Relaxed surfaces of SiAs2Ag2 (I-42d)

Miller indices refer to the conventional cell with roughly a = 6.8 Å, c = 8.9 Å. A slab's termination, or an adsorbate's site, needn't be the most stable one. Unless it was free, the lattice is the bulk crystal's, which may come from another functional.

A (101) slab (12 Ag, 12 As and 6 Si atoms), relaxed in r2SCAN with the first 10 atoms held:
30
Lattice="6.5499 0 0 3.0069 5.8189 0 0 0 29.1587" pbc="T T F"
Ag 5.248 1.202 12.604
Ag 1.973 1.652 12.909
As 6.334 5.248 12.909
Ag 3.877 4.355 13.215
As 6.602 2.026 14.669
Si 7.086 4.314 14.936
Ag 4.145 2.073 15.612
As 2.792 4.296 15.612
Si 0.804 0.49 16.287
As 6.067 5.688 16.554
As 2.999 2.778 7.072
Ag 7.94 4.658 7.77
Ag 4.228 4.844 7.923
Ag 7.357 1.913 8.23
As 6.176 5.769 9.23
Si 3.549 2.298 9.33
As 5.754 2.189 10.226
Ag 3.675 5.818 10.59
Si 6.843 4.184 10.871
As 2.531 3.479 11.139
Ag 2.272 3.426 17.999
As 6.888 1.665 18.258
Ag 5.301 3.782 18.345
Ag 4.35 0.887 18.655
As 3.404 4.334 20.17
Si 1.027 0.812 20.36
Ag 7.417 4.165 20.59
Si 4.57 2.447 20.849
As 3.251 0.584 21.073
As 6.563 2.161 21.979

A (110) slab (12 Ag, 12 As and 6 Si atoms), relaxed in r2SCAN with the first 10 atoms held:
30
Lattice="6.5499 0 0 -0.536 6.528 0 0 0 28.3079" pbc="T T F"
Ag 4.444 3.448 12.017
As 4.995 5.958 12.586
Si 3.275 0 12.95
As 2.523 2.201 13.313
Ag 0.066 1.448 13.882
Ag -0.202 4.712 14.426
As 2.255 5.465 14.994
Si 3.007 3.264 15.358
As 5.263 2.695 15.722
Ag 4.712 0.184 16.291
As 2.053 2.938 7.28
Ag 1.092 0.614 7.695
As 5.487 5.353 8.492
Si 0.348 3.469 8.712
Ag 2.997 4.543 9.125
Ag 3.223 1.604 9.326
As 5.716 2.136 10.206
Si 6.003 6.465 10.521
As 1.782 6.104 10.843
Ag 1.285 3.469 11.312
Ag 1.553 0.205 16.996
As 2.05 2.84 17.465
Si 6.271 3.201 17.786
As 5.448 5.4 18.102
Ag 2.955 4.868 18.982
Ag 3.265 1.279 19.183
Si 0.616 0.205 19.596
As 5.755 2.089 19.816
Ag 0.824 3.878 20.613
As 1.785 6.202 21.028

A (112) slab (16 Ag, 16 As and 8 Si atoms), relaxed in r2SCAN with the first 14 atoms held:
40
Lattice="6.5499 0 0 0 9.6346 0 0 0 27.4559" pbc="T T F"
Ag 3.745 0.932 11.727
Ag 0.47 6.294 11.727
As 1.288 0.364 12.481
As 4.563 6.862 12.481
As 5.098 2.772 12.974
As 1.823 4.453 12.974
Si 0.804 2.409 13.544
Si 4.079 4.817 13.544
Ag 2.642 8.158 13.728
Ag 5.917 8.702 13.728
Ag 4.013 1.476 14.991
Ag 0.738 5.75 14.991
As 1.556 2.045 15.745
As 4.831 5.181 15.745
Ag 2.504 0.004 8.171
As 0.849 2.05 8.888
As 4.018 5.131 8.868
Ag 6.43 5.909 8.994
Ag 3.592 2.259 9.181
As 1.563 7.66 9.656
As 4.77 9.26 9.686
Si 0.5 0.135 10.23
Si 3.819 7.079 10.218
Ag 1.945 4.116 10.329
Ag 5.669 3.565 10.41
As 2.107 7.609 16.233
As 5.41 9.231 16.223
Si 4.334 7.235 16.888
Si 1.102 9.63 16.9
Ag 6.148 3.304 17.097
Ag 2.9 3.9 17.08
Ag 4.26 1.118 17.948
Ag 0.737 6.055 17.905
As 1.961 0.484 19.079
Si 4.313 4.563 19.141
As 4.842 6.823 19.149
Si 1.005 2.608 19.175
Ag 0.263 8.329 19.518
As 2.04 4.605 19.684
As 5.324 2.586 19.808

A (321) slab (24 Ag, 24 As and 12 Si atoms), relaxed in r2SCAN with the first 26 atoms held:
60
Lattice="6.5499 0 0 1.9349 17.016 0 0 0 25.8909" pbc="T T F"
Ag 3.908 12.714 10.792
Si 2.203 15.931 10.814
Ag 3.341 3.852 10.896
As 1.72 8.545 10.862
As 5.798 4.736 11.228
Ag 3.609 0.568 11.299
Ag 1.169 6.299 12.118
Si 6.55 2.728 12.2
As 1.987 11.885 12.388
As 4.995 9.021 12.475
Ag 4.444 6.453 12.64
As 2.256 2.284 12.71
Si 2.739 9.67 12.662
Ag 5.812 14.607 12.744
Ag 6.08 11.323 13.147
As 8.269 15.491 13.076
Ag 1.705 0.038 13.966
Si 2.471 13.483 14.048
As 2.523 5.624 14.236
As 5.531 2.76 14.323
Ag 4.98 0.192 14.488
Si 3.275 3.409 14.51
Ag 6.348 8.346 14.592
As 4.727 13.04 14.558
As 2.255 9.23 14.924
Ag 6.616 5.062 14.995
As 3.02 0.348 7.113
Ag 2.708 16.49 7.863
As 2.228 4.578 8.466
As 5.594 7.359 8.703
Ag 4.287 1.777 8.863
Ag 1.503 2.101 8.857
Si 5.681 16.089 8.867
As 7.677 14.837 9.007
As 5.489 11.087 9.059
Si 7.01 5.637 9.463
Ag 3.239 10.115 9.572
Ag 3.235 6.681 9.703
Si 5.989 9.108 10.251
As 6.179 1.193 10.501
Ag 6.876 12.678 10.487
As 4.445 15.256 10.663
Si 6.086 14.555 15.547
Si 2.928 7.213 15.94
Ag 4.411 10.674 15.855
As 8.089 13.607 16.249
As 4.815 16.357 16.206
Ag 7.363 10.944 16.263
As 5.198 6.725 16.449
Ag 0.295 2.151 16.559
As 2.864 2.893 16.781
Ag 2.202 16.083 16.976
Si 4.25 1.007 17.109
Ag 5.046 4.27 17.347
Si 6.433 8.414 17.449
Ag 1.361 4.828 17.644
As 1.873 7.326 18.09
Ag 3.472 9.309 18.161
As 5.749 10.427 18.258
As 5.912 0.909 18.6
